Relaxed structures: F-43m BN(100) on Fm-3m BaO(100)

10 cells of BN(100) on 4 of BaO(100), with [02-1] along [011]; the film is strained by −3.4% and −3.4% in the plane and +1.5% along its normal. The learned potential PET-MAD placed the film on the substrate, for up to three pairs of terminations. DFT then relaxed up to 6 Å on each side of the interface, with the rest of the substrate held and the rest of the film rigid, and the same atoms of each slab alone.

The interface (80 B, 28 Ba, 80 N and 28 O atoms), relaxed in r2SCAN+rVV10:
216
Lattice="7.8013 0 0 0 7.8013 0 0 0 46.08" pbc="T T F"
Ba -0.001 3.9 6.666
Ba 3.9 3.9 6.666
Ba -0.001 7.8 6.666
Ba 3.9 7.8 6.666
O 1.946 1.942 6.804
O 5.846 1.942 6.804
O 1.946 5.843 6.804
O 5.846 5.843 6.804
O 3.893 0.004 9.338
O 7.794 0.004 9.338
O 3.893 3.905 9.338
O 7.794 3.905 9.338
Ba 1.953 1.954 9.396
Ba 5.854 1.954 9.396
Ba 1.953 5.855 9.396
Ba 5.854 5.855 9.396
Ba 0 0 12.176
Ba 3.901 0 12.176
O 1.95 1.95 12.176
O 5.851 1.95 12.176
Ba 0 3.901 12.176
Ba 3.901 3.901 12.176
O 1.95 5.851 12.176
O 5.851 5.851 12.176
O 0 0 14.934
O 3.901 0 14.934
Ba 1.95 1.95 14.934
Ba 5.851 1.95 14.934
O 0 3.901 14.934
O 3.901 3.901 14.934
Ba 1.95 5.851 14.934
Ba 5.851 5.851 14.934
Ba 0 0 17.693
Ba 3.901 0 17.693
O 1.95 1.95 17.693
O 5.851 1.95 17.693
Ba 0 3.901 17.693
Ba 3.901 3.901 17.693
O 1.95 5.851 17.693
O 5.851 5.851 17.693
Ba 5.906 1.929 20.429
Ba 1.898 1.997 20.445
O 7.784 3.983 20.413
Ba 1.918 5.856 20.401
Ba 5.888 5.871 20.417
O 0.014 7.749 20.413
O 3.963 4.02 20.458
O 3.838 7.703 20.468
O 5.541 1.746 22.905
O 2.242 2.207 22.916
Ba 3.535 0.139 23.197
Ba 4.285 3.786 23.181
Ba 7.352 0.136 23.698
Ba 0.487 3.93 23.708
O 6.224 5.562 23.984
O 1.566 6.278 24.009
B 6.219 5.32 25.362
B 1.585 6.575 25.376
B 4.701 0.491 25.834
B 3.124 3.644 25.841
B 0.007 2.052 25.895
N 7.362 4.802 26.108
N 0.449 7.113 26.113
N 5.901 0.104 26.169
N 3.502 0.891 26.159
N 1.216 1.656 26.16
N 6.603 2.458 26.157
N 4.318 3.227 26.162
N 1.919 4.015 26.174
N 5.092 5.573 26.184
N 2.725 6.35 26.184
B 0.003 5.957 27.013
B 0.806 0.417 27.061
B 6.253 1.273 27.116
B 3.91 2.058 27.097
B 1.563 2.843 27.115
B 7.012 3.698 27.059
B 4.723 4.454 27.08
B 2.354 5.235 27.092
B 5.464 6.689 27.088
B 3.1 7.467 27.078
N 1.963 0.11 28.01
N 7.424 0.871 28.002
N 5.084 1.679 28.012
N 2.736 2.44 28.009
N 0.393 3.246 28.002
N 5.859 4.008 28.014
N 3.522 4.796 28.011
N 1.167 5.567 28
N 6.648 6.356 28.001
N 4.296 7.123 28.011
B 4.686 0.489 28.924
B 2.346 1.268 28.926
B 0.008 2.059 28.918
B 5.474 2.85 28.928
B 3.133 3.628 28.925
B 0.788 4.413 28.919
B 6.257 5.186 28.919
B 3.909 5.959 28.924
B 1.563 6.736 28.919
B 7.03 7.508 28.92
N 5.86 0.11 29.837
N 3.52 0.89 29.837
N 1.179 1.67 29.837
N 6.64 2.45 29.837
N 4.3 3.23 29.837
N 1.959 4.011 29.837
N 7.42 4.791 29.837
N 5.08 5.571 29.837
N 2.74 6.351 29.837
N 0.399 7.131 29.837
B 0.789 0.5 30.754
B 6.25 1.28 30.754
B 3.91 2.06 30.754
B 1.569 2.84 30.754
B 7.03 3.62 30.754
B 4.69 4.401 30.754
B 2.349 5.181 30.754
B 0.009 5.961 30.754
B 5.47 6.741 30.754
B 3.13 7.521 30.754
N 1.959 0.11 31.67
N 7.42 0.89 31.67
N 5.08 1.67 31.67
N 2.74 2.45 31.67
N 0.399 3.23 31.67
N 5.86 4.011 31.67
N 3.52 4.791 31.67
N 1.179 5.571 31.67
N 6.64 6.351 31.67
N 4.3 7.131 31.67
B 4.69 0.5 32.587
B 2.349 1.28 32.587
B 0.009 2.06 32.587
B 5.47 2.84 32.587
B 3.13 3.62 32.587
B 0.789 4.401 32.587
B 6.25 5.181 32.587
B 3.91 5.961 32.587
B 1.569 6.741 32.587
B 7.03 7.521 32.587
N 5.86 0.11 33.503
N 3.52 0.89 33.503
N 1.179 1.67 33.503
N 6.64 2.45 33.503
N 4.3 3.23 33.503
N 1.959 4.011 33.503
N 7.42 4.791 33.503
N 5.08 5.571 33.503
N 2.74 6.351 33.503
N 0.399 7.131 33.503
B 0.789 0.5 34.42
B 6.25 1.28 34.42
B 3.91 2.06 34.42
B 1.569 2.84 34.42
B 7.03 3.62 34.42
B 4.69 4.401 34.42
B 2.349 5.181 34.42
B 0.009 5.961 34.42
B 5.47 6.741 34.42
B 3.13 7.521 34.42
N 1.959 0.11 35.337
N 7.42 0.89 35.337
N 5.08 1.67 35.337
N 2.74 2.45 35.337
N 0.399 3.23 35.337
N 5.86 4.011 35.337
N 3.52 4.791 35.337
N 1.179 5.571 35.337
N 6.64 6.351 35.337
N 4.3 7.131 35.337
B 4.691 0.5 36.241
B 2.35 1.28 36.242
B 0.01 2.06 36.241
B 5.47 2.84 36.242
B 3.13 3.62 36.241
B 0.79 4.401 36.242
B 6.251 5.181 36.241
B 3.91 5.961 36.242
B 1.57 6.741 36.241
B 7.031 7.521 36.242
N 5.853 0.113 37.161
N 3.527 0.887 37.161
N 1.172 1.673 37.161
N 6.648 2.447 37.161
N 4.293 3.233 37.161
N 1.967 4.008 37.161
N 7.413 4.793 37.161
N 5.088 5.568 37.161
N 2.732 6.354 37.161
N 0.407 7.128 37.161
B 0.79 0.5 38.08
B 6.251 1.28 38.08
B 3.91 2.06 38.08
B 1.571 2.841 38.08
B 7.031 3.62 38.08
B 4.691 4.401 38.08
B 2.35 5.181 38.08
B 0.01 5.961 38.08
B 5.471 6.741 38.08
B 3.131 7.522 38.08
N 1.955 0.094 39.004
N 7.426 0.908 39.001
N 5.075 1.654 39.004
N 2.745 2.468 39.001
N 0.395 3.214 39.004
N 5.865 4.028 39.001
N 3.515 4.774 39.004
N 1.185 5.589 39.001
N 6.636 6.335 39.004
N 4.305 7.149 39.001
B 2.348 1.282 39.411
B 5.469 2.842 39.411
B 0.788 4.403 39.411
B 3.908 5.963 39.411
B 7.029 7.523 39.411

The interface (80 B, 28 Ba, 80 N and 28 O atoms), relaxed in r2SCAN+rVV10:
216
Lattice="7.8013 0 0 0 7.8013 0 0 0 48" pbc="T T F"
Ba -0.001 3.9 7.026
Ba 3.9 3.9 7.026
Ba -0.001 7.8 7.026
Ba 3.9 7.8 7.026
O 1.946 1.942 7.164
O 5.846 1.942 7.164
O 1.946 5.843 7.164
O 5.846 5.843 7.164
O 3.893 0.004 9.697
O 7.794 0.004 9.697
O 3.893 3.905 9.697
O 7.794 3.905 9.697
Ba 1.953 1.954 9.756
Ba 5.854 1.954 9.756
Ba 1.953 5.855 9.756
Ba 5.854 5.855 9.756
Ba 0 0 12.536
Ba 3.901 0 12.536
O 1.95 1.95 12.536
O 5.851 1.95 12.536
Ba 0 3.901 12.536
Ba 3.901 3.901 12.536
O 1.95 5.851 12.536
O 5.851 5.851 12.536
O 0 0 15.294
O 3.901 0 15.294
Ba 1.95 1.95 15.294
Ba 5.851 1.95 15.294
O 0 3.901 15.294
O 3.901 3.901 15.294
Ba 1.95 5.851 15.294
Ba 5.851 5.851 15.294
Ba 0 0 18.052
Ba 3.901 0 18.052
O 1.95 1.95 18.052
O 5.851 1.95 18.052
Ba 0 3.901 18.052
Ba 3.901 3.901 18.052
O 1.95 5.851 18.052
O 5.851 5.851 18.052
O 0.006 0.003 20.841
O 3.908 0.004 20.824
O 0.007 3.904 20.792
O 3.907 3.904 20.838
Ba 1.933 1.974 20.852
Ba 5.876 1.978 20.854
Ba 1.936 5.83 20.854
Ba 5.88 5.834 20.851
O 1.92 1.946 23.365
O 5.854 1.992 23.375
O 1.967 5.819 23.372
O 5.893 5.848 23.364
Ba 3.904 0.007 23.554
Ba 0.006 0.007 23.722
Ba 3.918 3.908 23.726
Ba 0.014 3.902 23.863
N 3.958 0.027 26.307
N 7.115 1.587 26.283
N 2.391 3.166 26.286
N 5.523 4.696 26.285
N 0.798 6.273 26.282
B 6.777 0.677 27.27
B 4.268 0.96 27.278
B 2.09 2.238 27.265
B 7.397 2.527 27.268
B 5.212 3.776 27.278
B 2.705 4.087 27.277
B 0.518 5.333 27.267
B 5.825 5.624 27.265
B 3.644 6.896 27.279
B 1.137 7.183 27.267
N 0.057 0.029 28.132
N 5.52 0.813 28.131
N 3.176 1.594 28.13
N 0.842 2.376 28.134
N 6.298 3.143 28.137
N 3.957 3.933 28.135
N 1.619 4.718 28.135
N 7.074 5.484 28.133
N 4.738 6.266 28.129
N 2.392 7.045 28.132
B 2.771 0.424 29.055
B 0.463 1.197 29.056
B 5.895 1.983 29.062
B 3.581 2.758 29.06
B 1.214 3.549 29.059
B 6.7 4.313 29.06
B 4.335 5.106 29.061
B 2.019 5.876 29.062
B 7.452 6.662 29.056
B 5.141 7.435 29.055
N 3.956 0.03 29.965
N 1.617 0.81 29.976
N 7.08 1.59 29.97
N 4.736 2.37 29.978
N 2.397 3.15 29.969
N 0.057 3.93 29.977
N 5.518 4.71 29.97
N 3.177 5.491 29.978
N 0.835 6.271 29.97
N 6.296 7.051 29.975
B 6.688 0.419 30.887
B 4.348 1.2 30.887
B 2.007 1.98 30.887
B 7.468 2.76 30.887
B 5.128 3.54 30.887
B 2.787 4.32 30.887
B 0.447 5.1 30.887
B 5.908 5.88 30.887
B 3.568 6.66 30.887
B 1.227 7.441 30.887
N 0.057 0.029 31.803
N 5.518 0.809 31.803
N 3.178 1.59 31.803
N 0.837 2.37 31.803
N 6.298 3.15 31.803
N 3.958 3.93 31.803
N 1.617 4.71 31.803
N 7.078 5.49 31.803
N 4.738 6.27 31.803
N 2.397 7.051 31.803
B 2.787 0.419 32.72
B 0.447 1.2 32.72
B 5.908 1.98 32.72
B 3.568 2.76 32.72
B 1.227 3.54 32.72
B 6.688 4.32 32.72
B 4.348 5.1 32.72
B 2.007 5.88 32.72
B 7.468 6.66 32.72
B 5.128 7.441 32.72
N 3.958 0.029 33.636
N 1.617 0.809 33.636
N 7.078 1.59 33.636
N 4.738 2.37 33.636
N 2.397 3.15 33.636
N 0.057 3.93 33.636
N 5.518 4.71 33.636
N 3.178 5.49 33.636
N 0.837 6.27 33.636
N 6.298 7.051 33.636
B 6.688 0.419 34.553
B 4.348 1.2 34.553
B 2.007 1.98 34.553
B 7.468 2.76 34.553
B 5.128 3.54 34.553
B 2.787 4.32 34.553
B 0.447 5.1 34.553
B 5.908 5.88 34.553
B 3.568 6.66 34.553
B 1.227 7.441 34.553
N 0.057 0.029 35.469
N 5.518 0.809 35.469
N 3.178 1.59 35.469
N 0.837 2.37 35.469
N 6.298 3.15 35.469
N 3.958 3.93 35.469
N 1.617 4.71 35.469
N 7.078 5.49 35.469
N 4.738 6.27 35.469
N 2.397 7.051 35.469
B 2.787 0.419 36.386
B 0.447 1.2 36.386
B 5.908 1.98 36.386
B 3.568 2.76 36.386
B 1.227 3.54 36.386
B 6.688 4.32 36.386
B 4.348 5.1 36.386
B 2.007 5.88 36.386
B 7.468 6.66 36.386
B 5.128 7.441 36.386
N 3.957 0.029 37.3
N 1.617 0.809 37.307
N 7.078 1.589 37.3
N 4.738 2.37 37.307
N 2.397 3.15 37.3
N 0.057 3.93 37.307
N 5.517 4.71 37.3
N 3.177 5.49 37.307
N 0.837 6.27 37.3
N 6.298 7.051 37.307
B 6.694 0.434 38.202
B 4.343 1.185 38.202
B 2.013 1.995 38.202
B 7.464 2.745 38.202
B 5.134 3.555 38.202
B 2.783 4.305 38.202
B 0.453 5.115 38.202
B 5.904 5.865 38.202
B 3.574 6.676 38.202
B 1.223 7.426 38.202
N 0.057 0.029 39.14
N 5.518 0.809 39.14
N 3.178 1.589 39.14
N 0.837 2.369 39.14
N 6.298 3.15 39.14
N 3.958 3.929 39.14
N 1.617 4.71 39.14
N 7.078 5.49 39.14
N 4.738 6.27 39.14
N 2.397 7.05 39.14
B 2.543 0.501 39.991
B 0.689 1.119 39.99
B 5.663 2.062 39.991
B 3.81 2.679 39.99
B 0.983 3.622 39.991
B 6.93 4.239 39.99
B 4.103 5.182 39.991
B 2.249 5.799 39.99
B 7.224 6.743 39.991
B 5.37 7.359 39.99
N 1.616 0.811 40.962
N 4.737 2.371 40.962
N 0.056 3.931 40.962
N 3.176 5.492 40.962
N 6.297 7.052 40.962

The strained slab of F-43m BN(100) alone (80 B and 80 N atoms), relaxed in r2SCAN+rVV10:
160
Lattice="7.8013 0 0 0 7.8013 0 0 0 28" pbc="T T F"
N 3.965 0.032 6.691
N 7.086 1.589 6.686
N 2.405 3.152 6.691
N 5.526 4.707 6.687
N 0.844 6.27 6.684
B 6.777 0.657 7.626
B 4.277 0.961 7.631
B 2.093 2.223 7.631
B 7.395 2.518 7.626
B 5.218 3.78 7.629
B 2.715 4.082 7.631
B 0.532 5.343 7.626
B 5.832 5.638 7.628
B 3.655 6.902 7.63
B 1.152 7.196 7.628
N 0.063 0.026 8.498
N 5.528 0.807 8.498
N 3.183 1.59 8.497
N 0.842 2.372 8.498
N 6.308 3.147 8.499
N 3.967 3.929 8.498
N 1.621 4.713 8.496
N 7.082 5.487 8.497
N 4.745 6.271 8.5
N 2.402 7.049 8.498
B 2.78 0.423 9.423
B 0.465 1.195 9.421
B 5.903 1.981 9.425
B 3.585 2.755 9.424
B 1.224 3.546 9.423
B 6.708 4.314 9.424
B 4.343 5.105 9.425
B 2.026 5.876 9.425
B 7.462 6.661 9.422
B 5.149 7.437 9.425
N 3.964 0.029 10.333
N 1.622 0.81 10.337
N 7.086 1.589 10.335
N 4.744 2.369 10.336
N 2.404 3.15 10.336
N 0.066 3.929 10.337
N 5.526 4.709 10.334
N 3.183 5.489 10.338
N 0.843 6.27 10.334
N 6.307 7.049 10.338
B 6.694 0.419 11.251
B 4.353 1.199 11.251
B 2.013 1.979 11.251
B 7.474 2.76 11.251
B 5.133 3.54 11.251
B 2.793 4.32 11.251
B 0.453 5.1 11.251
B 5.914 5.88 11.251
B 3.573 6.66 11.251
B 1.233 7.44 11.251
N 0.063 0.029 12.168
N 5.524 0.809 12.168
N 3.183 1.589 12.168
N 0.843 2.37 12.168
N 6.304 3.15 12.168
N 3.963 3.93 12.168
N 1.623 4.71 12.168
N 7.084 5.49 12.168
N 4.743 6.27 12.168
N 2.403 7.05 12.168
B 2.793 0.419 13.084
B 0.453 1.199 13.084
B 5.914 1.979 13.084
B 3.573 2.76 13.084
B 1.233 3.54 13.084
B 6.694 4.32 13.084
B 4.353 5.1 13.084
B 2.013 5.88 13.084
B 7.474 6.66 13.084
B 5.133 7.44 13.084
N 3.963 0.029 14.001
N 1.623 0.809 14.001
N 7.084 1.589 14.001
N 4.743 2.37 14.001
N 2.403 3.15 14.001
N 0.063 3.93 14.001
N 5.524 4.71 14.001
N 3.183 5.49 14.001
N 0.843 6.27 14.001
N 6.304 7.05 14.001
B 6.694 0.419 14.917
B 4.353 1.199 14.917
B 2.013 1.979 14.917
B 7.474 2.76 14.917
B 5.133 3.54 14.917
B 2.793 4.32 14.917
B 0.453 5.1 14.917
B 5.914 5.88 14.917
B 3.573 6.66 14.917
B 1.233 7.44 14.917
N 0.063 0.029 15.834
N 5.524 0.809 15.834
N 3.183 1.589 15.834
N 0.843 2.37 15.834
N 6.304 3.15 15.834
N 3.963 3.93 15.834
N 1.623 4.71 15.834
N 7.084 5.49 15.834
N 4.743 6.27 15.834
N 2.403 7.05 15.834
B 2.793 0.419 16.75
B 0.453 1.199 16.75
B 5.914 1.979 16.75
B 3.573 2.76 16.75
B 1.233 3.54 16.75
B 6.694 4.32 16.75
B 4.353 5.1 16.75
B 2.013 5.88 16.75
B 7.474 6.66 16.75
B 5.133 7.44 16.75
N 3.963 0.029 17.665
N 1.623 0.809 17.671
N 7.083 1.589 17.665
N 4.743 2.37 17.671
N 2.402 3.149 17.665
N 0.062 3.93 17.671
N 5.523 4.71 17.665
N 3.183 5.49 17.671
N 0.842 6.27 17.665
N 6.303 7.05 17.671
B 6.7 0.434 18.567
B 4.349 1.184 18.567
B 2.019 1.995 18.567
B 7.47 2.745 18.567
B 5.139 3.555 18.567
B 2.789 4.305 18.567
B 0.459 5.115 18.567
B 5.909 5.865 18.567
B 3.579 6.675 18.567
B 1.228 7.425 18.567
N 0.063 0.029 19.505
N 5.524 0.809 19.504
N 3.183 1.589 19.505
N 0.843 2.369 19.504
N 6.304 3.149 19.505
N 3.963 3.929 19.504
N 1.623 4.71 19.505
N 7.084 5.489 19.504
N 4.743 6.27 19.505
N 2.403 7.05 19.504
B 2.549 0.501 20.356
B 0.695 1.118 20.355
B 5.669 2.062 20.356
B 3.815 2.679 20.355
B 0.988 3.622 20.356
B 6.936 4.239 20.355
B 4.109 5.182 20.356
B 2.255 5.799 20.355
B 7.229 6.742 20.356
B 5.375 7.359 20.355
N 1.622 0.811 21.327
N 4.742 2.371 21.327
N 0.061 3.931 21.327
N 3.182 5.492 21.327
N 6.303 7.052 21.327
